Relaxed structures from a DFT study of C on As's site at the Ga core of the 90° Shockley partial in GaAs (F-43m)

They can include metastable forms and reference structures, such as a clean host or a free molecule. Learned potentials proposed many of the starting structures, and made any amorphous part.

The defect in the dipole's cell (As287CGa288, charge +1), relaxed in r2SCAN:
576
Lattice="19.6274 -19.6999 0.0151 21.968 19.6999 -0.0305 0 0 16.0337" pbc="T T T"
As 10.98 -10.24 0.018
As 17.969 -10.246 0.006
As 24.881 -10.24 0.001
Ga 13.306 -9.383 0.007
Ga 20.289 -9.431 0.004
As 20.326 -6.974 0.01
As 27.205 -6.999 0.006
Ga 22.643 -6.153 0.007
Ga 29.507 -6.205 0.023
Ga 8.598 -6.115 0.003
Ga 15.702 -6.135 0.006
As 22.764 -3.694 0.008
As 29.564 -3.747 0.015
Ga 18.189 -2.868 0.012
Ga 25.084 -2.868 -0.001
As 3.392 -0.437 0
As 18.487 -0.421 0.041
Ga 20.821 0.418 0.006
As 35.445 2.83 -0.003
As 14.32 2.949 0.024
As 21.13 2.864 0.008
Ga 16.607 3.719 0.018
Ga 23.464 3.702 0
As 30.602 6.11 0.027
As 16.697 6.161 0.017
As 23.578 6.157 0.001
Ga 18.992 6.975 0.005
Ga 25.908 6.972 0.001
Ga 32.938 6.968 -0.004
As 12.135 9.403 -0.007
As 19.017 9.424 0.006
As 25.946 9.433 -0.005
Ga 14.431 10.2 0.031
Ga 21.314 10.253 -0.006
Ga 28.272 10.258 0.004
As 21.274 12.71 -0.013
As 28.248 12.722 -0.016
Ga 16.688 13.461 -0.01
Ga 23.576 13.53 -0.021
Ga 30.585 3.623 0.083
As 14.405 12.639 0.071
Ga 31.874 -3.018 0.216
Ga 13.774 0.574 0.391
As 32.431 -0.626 0.722
As 34.727 -0.617 1.735
Ga 11.625 0.489 1.765
As 12.24 -3.467 1.877
Ga 24.318 0.424 1.939
As 10.986 2.892 1.919
Ga 6.486 3.756 1.917
As 16.979 -16.813 2.003
Ga 19.282 -15.98 2.003
As 19.168 -13.53 2.005
As 26.046 -13.508 1.984
Ga 14.47 -12.733 2.01
Ga 21.471 -12.709 2.001
As 21.44 -10.257 2.006
As 28.311 -10.275 1.997
As 14.465 -10.249 2.006
Ga 30.618 -9.514 2.006
Ga 9.82 -9.372 2.024
Ga 16.802 -9.427 2.014
Ga 23.742 -9.434 2.006
As 30.607 -7.087 2.012
As 16.842 -6.96 2.023
As 23.771 -6.983 2.009
As 9.833 -6.873 2.008
Ga 19.179 -6.151 2.016
Ga 26.077 -6.18 2.006
Ga 12.166 -5.978 1.977
As 5.003 -3.697 2.007
As 19.306 -3.692 2.026
As 26.168 -3.722 2.003
Ga 35.106 -3.037 2.006
Ga 21.642 -2.86 2.01
Ga 28.471 -2.935 2.015
Ga 14.696 -2.819 1.977
As 28.789 -0.477 1.95
As 6.874 -0.431 1.986
As 21.959 -0.412 1.996
Ga 4.511 0.43 1.984
Ga 39.268 0.433 1.961
As 4.228 2.882 1.978
As 17.701 2.859 2.021
As 24.633 2.871 1.992
Ga 34.154 3.579 2.003
Ga 20.009 3.691 2.015
Ga 27.007 3.671 1.999
Ga 13.219 3.817 2.002
As 20.121 6.145 2.009
As 27.089 6.141 2
As 34.101 6.081 1.99
As 13.268 6.232 2.012
Ga 8.712 6.993 1.953
Ga 15.573 6.977 2.02
Ga 22.43 6.979 2.006
Ga 29.437 6.95 2.037
As 15.58 9.412 2.031
As 22.467 9.436 2.001
As 29.467 9.44 2.008
Ga 17.87 10.234 2.011
Ga 24.781 10.26 1.998
As 17.831 12.683 2.007
As 24.752 12.719 1.988
Ga 20.115 13.519 1.993
Ga 27.069 13.545 1.991
As 20.002 15.974 1.977
Ga 22.281 16.812 1.969
As 21.957 19.272 1.968
Ga 32.892 -6.306 2.117
Ga 7.336 -2.885 2.064
As 15.153 -0.418 2.139
Ga 17.454 0.41 2.088
As 31.708 2.774 2.136
As 32.855 -3.874 2.24
Ga 31.033 0.398 2.452
C 11.754 -0.302 3.752
Ga 11.402 -2.31 3.887
As 38.075 -0.429 3.905
Ga 27.642 0.404 3.905
Ga 35.69 0.418 3.874
Ga 9.941 3.78 3.906
As 20.437 -16.822 4.006
Ga 22.722 -15.983 4.003
As 15.674 -13.535 4.009
As 22.615 -13.538 4.007
Ga 17.998 -12.713 4.009
Ga 24.905 -12.719 4.001
As 10.982 -10.251 4.019
As 17.972 -10.256 4.012
As 24.867 -10.276 4.008
Ga 27.165 -9.485 4.003
Ga 13.302 -9.373 4
Ga 20.291 -9.438 4.011
As 27.161 -7.052 4.01
As 20.329 -6.983 4.015
As 13.33 -6.879 3.979
Ga 29.469 -6.338 4.016
Ga 22.642 -6.156 4.012
Ga 15.69 -6.101 4.028
Ga 8.691 -5.948 4.007
As 29.461 -3.923 4.004
As 36.237 -3.771 4.029
As 22.762 -3.701 4.01
As 15.778 -3.64 4.044
As 8.784 -3.423 3.992
Ga 3.783 -2.896 4.004
Ga 18.158 -2.854 4.029
Ga 25.075 -2.879 4.003
As 3.437 -0.434 3.994
As 25.342 -0.425 3.979
Ga 13.765 0.293 4.038
Ga 1.116 0.424 3.984
Ga 20.863 0.418 4.038
Ga 7.474 0.666 4.005
As 14.256 2.798 3.967
As 28.147 2.828 4.026
As 21.149 2.869 4.013
As 35.415 2.862 3.991
As 7.606 3.043 3.974
Ga 16.552 3.652 4.014
Ga 23.483 3.702 4.001
Ga 37.752 3.707 3.97
As 16.67 6.116 4.019
As 9.843 6.21 3.964
As 23.596 6.164 4.003
Ga 18.971 6.947 4.012
Ga 12.139 7.011 4.011
Ga 25.927 6.99 4.001
Ga 32.939 6.953 4.003
As 12.127 9.437 4.016
As 19.007 9.403 4.01
As 25.975 9.462 3.997
Ga 14.439 10.187 4.042
Ga 21.305 10.242 4.005
Ga 28.308 10.313 4.003
As 21.269 12.7 3.997
As 28.323 12.803 3.987
Ga 16.688 13.477 4.019
Ga 23.571 13.524 3.99
As 23.452 15.981 3.976
Ga 18.851 16.817 3.975
As 18.511 -0.411 4.104
Ga 30.568 3.615 4.13
As 30.596 6.103 4.069
As 14.422 12.617 4.081
Ga 31.669 -3.045 4.245
As 31.151 -0.64 4.771
Ga 11.054 0.515 5.407
As 28.848 -0.625 5.764
As 12.234 -3.493 5.949
Ga 7.352 -2.877 5.937
As 34.775 -0.48 5.921
Ga 39.247 0.425 5.919
As 10.987 2.914 5.914
As 16.96 -16.819 6.008
Ga 19.272 -15.991 6.01
As 19.16 -13.537 6.016
As 26.049 -13.497 6.018
Ga 14.506 -12.69 6.013
Ga 21.466 -12.718 6.017
As 21.432 -10.265 6.019
As 28.314 -10.264 6.009
As 14.483 -10.221 6.001
Ga 30.614 -9.486 6.037
Ga 9.819 -9.376 6.018
Ga 16.817 -9.419 6.015
Ga 23.734 -9.445 6.013
As 30.605 -7.057 6.044
As 16.858 -6.962 6.015
As 23.757 -6.997 6.018
As 9.832 -6.877 6.007
Ga 19.191 -6.151 6.019
Ga 26.062 -6.208 6.016
Ga 12.169 -6.002 5.973
As 26.128 -3.761 6.017
As 5.017 -3.694 5.997
As 19.319 -3.698 6.018
Ga 28.426 -3.03 5.989
Ga 21.653 -2.867 6.017
Ga 35.079 -2.944 6.016
As 6.871 -0.42 6.044
As 21.982 -0.42 6.029
Ga 4.518 0.432 5.996
Ga 24.301 0.436 6.005
As 4.238 2.885 5.991
As 17.685 2.863 6.023
As 24.618 2.881 6.013
Ga 13.286 3.737 5.971
Ga 20.007 3.685 6.012
Ga 26.974 3.7 6.003
Ga 34.233 3.696 6.033
Ga 6.491 3.77 6.027
As 20.121 6.144 6.014
As 13.269 6.176 6.001
As 27.078 6.162 6.013
As 34.154 6.16 6.005
Ga 8.716 7.001 5.979
Ga 15.57 6.962 6.024
Ga 22.434 6.975 6.006
Ga 29.421 6.979 6.044
As 15.579 9.402 6.044
As 22.472 9.434 6.006
As 29.461 9.459 6.015
Ga 17.873 10.22 6.014
Ga 24.787 10.258 6
As 17.842 12.666 6.01
As 24.759 12.72 5.991
Ga 20.119 13.528 5.999
Ga 27.077 13.546 5.983
As 20.008 15.987 5.983
Ga 22.29 16.823 5.981
As 21.976 19.284 5.952
Ga 32.901 -6.293 6.095
Ga 14.645 -2.776 6.082
Ga 17.272 0.426 6.07
As 31.908 2.827 6.149
As 32.868 -3.859 6.174
As 14.852 -0.321 6.18
Ga 32.549 0.444 6.457
As 10.286 -0.404 7.604
Ga 10.858 -2.806 7.902
As 25.5 -0.424 7.947
Ga 27.893 0.417 7.901
Ga 35.928 0.395 7.875
As 20.439 -16.823 8.012
Ga 22.727 -15.993 8.02
As 15.678 -13.522 8.021
As 22.626 -13.538 8.018
Ga 18 -12.704 8.024
Ga 24.906 -12.682 8.018
As 10.98 -10.239 8.028
As 17.969 -10.245 8.025
As 24.882 -10.24 8.018
Ga 13.309 -9.389 8.002
Ga 20.289 -9.431 8.024
Ga 27.186 -9.441 8.013
As 20.326 -6.974 8.029
As 27.204 -6.995 8.022
As 13.344 -6.908 7.97
Ga 22.643 -6.153 8.025
Ga 29.507 -6.204 8.041
Ga 8.607 -6.113 8.02
Ga 15.703 -6.135 8.018
As 36.229 -3.795 8.002
As 8.526 -3.652 8.005
As 15.841 -3.681 8.024
As 22.764 -3.693 8.026
As 29.562 -3.747 8.032
Ga 3.829 -2.871 8.014
Ga 18.195 -2.864 8.026
Ga 25.083 -2.867 8.017
As 3.509 -0.411 8.045
As 18.502 -0.418 8.017
As 38.225 -0.435 7.954
Ga 1.139 0.422 8.002
Ga 20.832 0.421 8.003
Ga 8.005 0.468 8.023
As 35.445 2.831 8.014
As 7.646 2.909 7.992
As 21.135 2.869 8.02
As 28.182 2.857 7.984
As 14.366 2.999 8.026
Ga 23.468 3.706 8.014
Ga 37.756 3.719 7.997
Ga 9.902 3.758 7.957
Ga 16.648 3.751 8.033
As 30.601 6.11 8.043
As 9.861 6.192 7.964
As 16.715 6.186 8.032
As 23.581 6.162 8.016
Ga 12.154 6.982 8.007
Ga 19.009 6.991 8.022
Ga 25.911 6.977 8.017
Ga 32.937 6.969 8.009
As 12.139 9.41 8.011
As 19.028 9.438 8.022
As 25.95 9.439 8.011
Ga 14.436 10.204 8.049
Ga 21.325 10.266 8.01
Ga 28.276 10.265 8.02
As 21.287 12.722 8.003
As 28.256 12.732 8
Ga 16.69 13.463 8.008
Ga 23.591 13.545 7.997
As 23.487 16.004 7.982
Ga 18.85 16.799 7.99
Ga 30.584 3.623 8.099
As 14.407 12.643 8.088
Ga 31.872 -3.018 8.233
Ga 13.917 0.613 8.324
As 32.427 -0.626 8.739
Ga 11.681 0.604 9.366
As 34.722 -0.616 9.751
As 12.25 -3.569 9.877
As 10.982 2.918 9.938
As 16.985 -16.81 10.018
Ga 19.29 -15.981 10.021
As 19.171 -13.53 10.022
As 26.056 -13.507 10.004
Ga 14.467 -12.729 10.024
Ga 21.476 -12.712 10.022
As 21.441 -10.259 10.024
As 28.314 -10.267 10.008
As 14.46 -10.243 10.017
Ga 30.621 -9.511 10.026
Ga 9.816 -9.387 10.039
Ga 16.799 -9.425 10.03
Ga 23.743 -9.435 10.025
As 30.609 -7.085 10.03
As 16.837 -6.958 10.039
As 23.771 -6.983 10.027
As 9.832 -6.895 10.023
Ga 26.076 -6.18 10.025
Ga 19.175 -6.147 10.033
Ga 12.182 -6.05 9.96
As 5.042 -3.665 10.027
As 19.304 -3.687 10.044
As 26.167 -3.722 10.021
Ga 35.105 -3.036 10.022
Ga 21.641 -2.858 10.027
Ga 28.47 -2.935 10.033
Ga 14.695 -2.815 10.008
As 28.785 -0.477 9.969
As 21.95 -0.409 10.01
Ga 4.701 0.429 10.044
Ga 24.311 0.424 9.955
Ga 39.285 0.437 9.967
As 4.249 2.869 10.002
As 17.719 2.867 10.037
As 24.629 2.87 10.01
Ga 34.153 3.581 10.019
Ga 20.02 3.698 10.031
Ga 27.003 3.668 10.016
Ga 6.497 3.756 9.987
Ga 13.224 3.82 10.005
As 27.086 6.138 10.016
As 34.099 6.083 10.005
As 13.278 6.236 10.032
As 20.13 6.153 10.026
Ga 8.716 7.002 9.967
Ga 15.583 6.985 10.037
Ga 22.438 6.987 10.022
As 15.586 9.419 10.048
As 22.475 9.446 10.017
As 29.463 9.433 10.024
Ga 17.876 10.24 10.027
Ga 24.79 10.272 10.014
As 17.836 12.688 10.023
As 24.768 12.735 10.005
Ga 20.121 13.525 10.009
Ga 27.087 13.57 10.007
As 20.012 15.98 9.992
Ga 22.293 16.818 9.983
As 21.982 19.277 9.966
Ga 32.893 -6.304 10.135
Ga 7.367 -2.795 10.05
As 15.221 -0.407 10.114
Ga 17.506 0.41 10.069
Ga 29.434 6.945 10.053
As 7.107 -0.33 10.156
As 31.706 2.774 10.152
As 32.855 -3.873 10.257
Ga 31.03 0.398 10.47
As 11.75 -0.369 11.689
Ga 11.189 -2.759 11.935
As 38.079 -0.427 11.908
Ga 27.636 0.403 11.923
Ga 35.692 0.42 11.885
As 20.443 -16.823 12.021
Ga 22.733 -15.993 12.024
As 15.671 -13.528 12.026
As 22.623 -13.544 12.023
Ga 17.997 -12.712 12.024
Ga 24.913 -12.72 12.021
As 10.981 -10.257 12.037
As 17.969 -10.254 12.028
As 24.869 -10.277 12.026
Ga 27.168 -9.49 12.021
Ga 13.303 -9.379 12.021
Ga 20.289 -9.436 12.027
As 27.163 -7.055 12.028
As 20.325 -6.98 12.031
As 13.322 -6.891 12.005
Ga 29.47 -6.338 12.033
Ga 22.64 -6.155 12.029
Ga 15.68 -6.106 12.044
Ga 8.673 -6.009 12.033
As 29.46 -3.923 12.021
As 36.239 -3.768 12.044
As 22.76 -3.699 12.027
As 8.701 -3.501 12.029
Ga 3.791 -2.88 12.016
Ga 25.074 -2.879 12.021
Ga 18.157 -2.848 12.047
As 3.466 -0.422 11.984
As 25.334 -0.425 11.997
Ga 1.141 0.424 11.981
As 28.144 2.827 12.043
As 14.287 2.859 11.992
As 21.146 2.869 12.033
As 35.415 2.864 12.005
As 7.588 2.983 12.002
Ga 16.58 3.68 12.033
Ga 23.48 3.699 12.02
Ga 37.752 3.711 11.985
Ga 9.862 3.805 11.956
As 16.683 6.134 12.039
As 9.855 6.231 11.968
As 23.593 6.161 12.021
Ga 32.938 6.95 12.019
Ga 12.146 7.013 12.034
Ga 18.982 6.958 12.029
Ga 25.923 6.985 12.018
As 12.134 9.439 12.034
As 19.013 9.411 12.027
As 25.969 9.455 12.014
Ga 21.31 10.248 12.021
Ga 28.299 10.297 12.02
As 21.274 12.705 12.013
As 28.307 12.782 12.007
Ga 16.691 13.48 12.035
Ga 23.576 13.53 12.005
As 23.461 15.987 11.991
Ga 18.853 16.819 11.988
As 15.775 -3.64 12.064
As 18.504 -0.405 12.125
Ga 14.052 0.383 12.101
Ga 20.857 0.418 12.057
Ga 30.566 3.613 12.147
As 30.594 6.099 12.086
Ga 14.443 10.192 12.061
As 14.425 12.621 12.098
Ga 31.668 -3.045 12.262
Ga 8.113 0.598 12.3
As 31.15 -0.64 12.788
Ga 10.337 0.599 13.429
As 28.846 -0.625 13.781
As 34.779 -0.479 13.934
Ga 39.242 0.424 13.922
As 10.95 2.93 13.933
As 21.965 19.282 13.94
As 16.957 -16.819 14.021
Ga 19.268 -15.991 14.022
As 19.159 -13.537 14.03
As 26.049 -13.507 14.037
Ga 14.504 -12.685 14.034
Ga 21.466 -12.719 14.026
As 21.431 -10.265 14.033
As 28.315 -10.273 14.028
As 14.478 -10.214 14.029
Ga 9.815 -9.393 14.04
Ga 16.815 -9.418 14.032
Ga 23.734 -9.445 14.028
As 16.852 -6.961 14.033
As 23.757 -6.997 14.034
As 9.827 -6.903 14.035
Ga 26.063 -6.211 14.033
Ga 19.186 -6.149 14.037
Ga 12.169 -6.043 14.029
As 26.128 -3.763 14.033
As 4.998 -3.709 14.014
As 19.316 -3.694 14.036
As 12.217 -3.558 14.033
Ga 28.426 -3.03 14.006
Ga 21.651 -2.865 14.034
Ga 35.08 -2.944 14.031
Ga 7.306 -2.831 14.01
Ga 4.47 0.417 14.031
Ga 24.291 0.434 14.026
As 4.236 2.877 14.015
As 17.68 2.856 14.048
As 24.614 2.879 14.032
Ga 13.243 3.705 14.01
Ga 20.001 3.681 14.035
Ga 26.971 3.696 14.021
Ga 34.234 3.697 14.05
Ga 6.497 3.757 14.018
As 20.117 6.14 14.034
As 13.263 6.153 14.021
As 27.075 6.157 14.03
As 34.153 6.16 14.023
Ga 8.718 6.988 13.994
Ga 15.559 6.954 14.045
Ga 22.43 6.97 14.025
As 22.466 9.428 14.023
As 29.456 9.448 14.033
Ga 17.87 10.216 14.032
Ga 24.781 10.25 14.018
As 17.839 12.663 14.027
As 24.749 12.71 14.009
Ga 20.116 13.525 14.014
Ga 27.065 13.535 14.004
As 20.004 15.984 13.997
Ga 22.285 16.821 13.991
Ga 30.614 -9.488 14.054
As 30.606 -7.058 14.06
Ga 32.901 -6.293 14.112
Ga 14.628 -2.774 14.087
As 6.745 -0.421 14.051
As 21.968 -0.418 14.055
Ga 17.281 0.415 14.123
Ga 29.418 6.972 14.062
As 15.576 9.396 14.061
As 32.869 -3.859 14.19
As 31.908 2.827 14.166
As 14.873 -0.328 14.282
Ga 32.551 0.444 14.473
As 10.263 -0.33 15.816
Ga 10.812 -2.737 15.937
Ga 27.894 0.417 15.917
Ga 35.931 0.393 15.891
As 20.424 -16.823 16.029
Ga 22.712 -15.988 16.019
As 15.678 -13.524 16.038
As 22.62 -13.535 16.031
Ga 18 -12.704 16.038
Ga 24.903 -12.682 16.024
Ga 27.187 -9.448 16.029
As 13.34 -6.898 16.031
As 36.228 -3.796 16.018
As 8.508 -3.658 16.031
As 15.837 -3.685 16.029
Ga 3.799 -2.889 16.025
As 25.5 -0.425 15.962
As 38.229 -0.435 15.967
Ga 1.065 0.417 16.017
Ga 7.931 0.403 15.994
As 7.632 2.872 15.993
As 28.183 2.857 16.001
Ga 9.884 3.74 15.959
Ga 37.754 3.718 16.012
As 9.851 6.177 15.995
Ga 12.144 6.973 16.018
As 23.462 15.987 15.999
Ga 18.849 16.798 16.006
